Relaxed point defects in CdCaO2 (Fd-3m)

Each is one defect in a periodic cell, named by the atoms that it adds and removes. Nearby atoms may have rearranged, and its site needn't be the most stable one. Unless it was free, the lattice is the bulk crystal's, which may come from another functional.

La in place of one Ca atom (Ca31Cd32LaO64, charge +1), relaxed in r2SCAN:
128
Lattice="-9.4863 0 9.4863 0 9.4863 9.4863 -9.4863 9.4863 0" pbc="T T T"
Ca -2.369 2.368 0.007
Cd -4.74 4.746 0.024
Ca -7.119 7.117 0.007
Ca -2.369 0.007 2.368
Ca -4.74 2.372 2.372
O -2.382 2.364 2.364
Cd -0.012 2.366 2.366
Ca -7.114 4.746 2.372
O -4.752 4.734 2.384
Cd -2.376 4.743 2.376
Ca -9.479 7.117 2.368
O -7.122 7.104 2.364
Cd -4.743 7.11 2.376
O -9.497 9.476 2.38
Cd -7.121 9.474 2.366
Cd -4.74 0.024 4.746
Ca -7.114 2.372 4.746
O -4.753 2.384 4.734
Cd -2.376 2.376 4.743
Cd -9.463 4.746 4.746
O -7.103 4.734 4.734
Ca -4.743 4.743 4.743
Cd -0.024 4.74 4.74
O -9.482 7.126 4.735
Cd -7.11 7.11 4.743
Ca -2.372 7.114 4.741
O -11.847 9.491 4.735
Ca -9.486 9.486 4.743
Cd -4.746 9.462 4.74
Ca -7.164 11.809 4.729
O -2.384 4.752 4.752
O -4.734 7.102 4.753
Ca -11.809 7.164 4.757
O -7.125 9.482 4.751
O -9.49 11.847 4.752
Ca -7.119 0.007 7.117
Ca -9.479 2.368 7.117
O -7.122 2.364 7.104
Cd -4.743 2.376 7.11
O -9.482 4.735 7.126
Cd -7.11 4.743 7.11
Ca -2.372 4.741 7.114
O -4.734 4.753 7.102
O -11.862 7.111 7.111
Cd -9.474 7.121 7.121
O -7.104 7.122 7.122
Ca -4.746 7.114 7.114
O -2.383 7.103 7.103
Cd -0.009 7.116 7.116
O -14.238 9.491 7.126
Cd -11.852 9.499 7.121
O -9.476 9.497 7.107
Ca -7.117 9.48 7.119
O -4.752 9.473 7.122
Cd -2.37 9.478 7.116
O -11.85 11.868 7.122
Ca -9.493 11.856 7.119
O -7.113 11.861 7.097
O -9.5 14.22 7.122
Ca -11.809 4.757 7.164
Ca -14.216 7.164 7.164
Cd -4.743 11.819 7.153
Cd -7.153 14.229 7.153
O -9.497 2.38 9.476
Cd -7.121 2.366 9.474
O -11.847 4.735 9.491
Ca -9.486 4.743 9.486
Cd -4.746 4.74 9.463
O -7.126 4.751 9.482
O -14.238 7.126 9.49
Cd -11.852 7.121 9.499
O -9.476 7.107 9.497
Ca -7.117 7.119 9.479
O -4.752 7.122 9.473
Cd -2.37 7.116 9.478
O -16.593 9.476 9.476
Ca -14.229 9.486 9.486
O -11.866 9.496 9.496
Cd -9.485 9.487 9.487
O -7.105 9.481 9.481
Ca -4.743 9.486 9.486
O -2.381 9.492 9.492
Cd -0.001 9.485 9.486
O -14.221 11.847 9.482
Ca -11.854 11.856 9.479
O -9.492 11.868 9.48
Cd -7.116 11.856 9.495
O -4.734 11.85 9.5
O -11.85 14.221 9.473
Ca -9.486 14.229 9.486
O -7.122 14.238 9.5
O -9.48 16.591 9.493
Ca -7.164 4.729 11.809
O -9.49 4.751 11.847
Cd -4.743 7.153 11.82
O -14.221 9.482 11.847
Ca -14.243 11.809 11.809
O -14.253 14.207 11.838
Cd -11.819 14.229 11.819
O -11.85 7.122 11.868
Ca -9.493 7.119 11.856
O -7.112 7.097 11.86
Ca -11.854 9.479 11.856
O -9.492 9.481 11.867
Cd -7.116 9.495 11.856
O -4.734 9.5 11.85
O -16.597 11.862 11.862
O -11.876 11.86 11.86
Cd -9.477 11.856 11.856
O -7.103 11.87 11.87
O -9.472 14.238 11.851
O -11.86 16.598 11.876
O -9.5 7.122 14.22
Cd -7.153 7.153 14.229
O -11.85 9.473 14.221
Ca -9.486 9.486 14.229
O -7.122 9.5 14.238
O -14.253 11.838 14.206
Cd -11.819 11.819 14.229
O -9.473 11.85 14.239
O -16.621 14.206 14.206
La -14.231 14.229 14.229
O -11.839 14.253 14.253
O -14.206 16.62 14.253
O -9.48 9.492 16.592
O -11.86 11.876 16.599
O -14.206 14.252 16.62
O -16.583 16.599 16.599

La in place of one Ca atom (Ca15Cd16LaO32, charge +1), loosely relaxed in HSE06:
64
Lattice="0 9.4863 0 -9.4863 0 0 0 0 9.4863" pbc="T T T"
O -2.376 0.007 0.003
O -9.476 7.106 0.002
Ca -4.751 2.326 2.322
Ca -7.155 4.732 2.322
Cd -2.33 4.741 2.329
Cd -4.741 7.152 2.329
O -4.737 0.001 2.359
O -7.108 2.375 2.372
O -2.384 2.374 2.372
Cd -0.002 2.359 2.356
O -9.48 4.747 2.359
O -4.758 4.723 2.358
Ca -9.484 7.117 2.363
O -7.108 7.098 2.373
O -2.375 7.108 2.38
Cd -7.124 9.48 2.356
Ca -2.367 9.484 2.363
O -0.008 9.476 2.374
O -7.12 0.002 4.742
Ca -7.157 2.326 4.729
Cd -2.332 2.331 4.738
O -9.482 2.362 4.742
O -4.759 2.361 4.721
Cd -9.485 4.741 4.738
O -7.122 4.724 4.721
La -4.743 4.742 4.739
O -0.002 7.121 4.734
Cd -7.151 7.152 4.739
Ca -2.326 7.156 4.748
Ca -9.483 9.485 4.738
Cd -4.741 9.484 4.739
O -2.361 9.481 4.734
O -2.362 4.759 4.755
O -4.723 7.121 4.756
O -9.475 0.008 7.103
Ca -7.115 -0.001 7.112
Cd -2.358 0.002 7.12
Cd -4.741 2.332 7.147
Ca -9.484 2.367 7.113
O -7.108 2.375 7.097
O -2.374 2.385 7.104
Cd -7.151 4.742 7.148
O -0.002 4.736 7.117
O -4.723 4.76 7.119
Cd -9.48 7.124 7.12
O -7.098 7.109 7.105
O -2.375 7.108 7.105
O -4.746 9.483 7.117
Ca -2.326 4.752 7.154
Ca -4.731 7.157 7.154
Cd -7.123 2.359 9.477
O -4.736 2.361 9.483
Ca -2.367 2.367 9.481
O -0.007 2.377 9.474
Ca -9.484 4.741 9.481
O -7.121 4.746 9.483
Cd -4.742 4.741 9.482
O -2.362 4.737 9.479
Ca -7.116 7.115 9.483
O -4.747 7.121 9.48
Cd -2.359 7.124 9.485
Cd -9.484 9.485 9.482
O -7.106 9.475 9.473
Ca -4.741 9.484 9.481

La in place of one Ca atom (Ca15Cd16LaO32, atomic moments summing to 0.6 μB), loosely relaxed in HSE06:
64
Lattice="0 9.4863 0 -9.4863 0 0 0 0 9.4863" pbc="T T T"
O -2.386 0.01 0.003
O -9.474 7.099 0.003
Ca -4.757 2.326 2.32
O -9.482 4.749 2.35
Ca -7.16 4.726 2.319
Cd -2.334 4.74 2.323
Cd -4.746 7.15 2.323
Cd -7.129 9.477 2.35
O -4.736 0.003 2.35
O -7.108 2.375 2.368
O -2.394 2.368 2.362
Cd -0.007 2.358 2.351
O -4.766 4.718 2.357
O -7.117 7.091 2.362
O -2.374 7.112 2.382
Ca -0.003 7.116 2.359
Ca -2.369 9.483 2.359
O -0.014 9.472 2.372
O -7.129 0.005 4.743
Ca -7.16 2.325 4.72
Cd -2.334 2.329 4.733
O -9.48 2.355 4.743
O -4.768 2.365 4.712
O -7.117 4.717 4.712
La -4.741 4.74 4.733
Cd 0 4.739 4.732
O -0.01 7.123 4.725
Cd -7.157 7.152 4.733
Ca -2.331 7.153 4.746
Cd -4.745 9.483 4.732
O -2.362 9.475 4.724
Ca -0.002 9.482 4.733
O -2.369 4.762 4.754
O -4.723 7.115 4.756
O -9.475 0.009 7.094
Cd -2.361 0.002 7.116
Cd -4.744 2.329 7.144
O -7.116 2.369 7.085
O -2.374 2.388 7.105
Ca -0.002 2.365 7.109
Cd -7.157 4.741 7.146
O -0.009 4.732 7.115
O -4.725 4.762 7.11
Ca -2.332 4.751 7.145
Cd -9.483 7.123 7.116
O -7.096 7.112 7.104
O -2.381 7.103 7.098
Ca -4.733 7.155 7.149
Ca -7.118 9.483 7.109
O -4.752 9.477 7.115
Cd -7.128 2.357 9.471
O -4.735 2.355 9.484
Ca -2.369 2.365 9.476
O -0.014 2.38 9.464
O -7.129 4.749 9.484
Cd -4.745 4.74 9.476
O -2.361 4.73 9.469
Ca -0.002 4.74 9.476
Ca -7.118 7.115 9.476
O -4.753 7.123 9.471
Cd -2.361 7.123 9.482
O -7.104 9.47 9.464
Ca -4.745 9.481 9.475
Cd -0.003 9.482 9.475
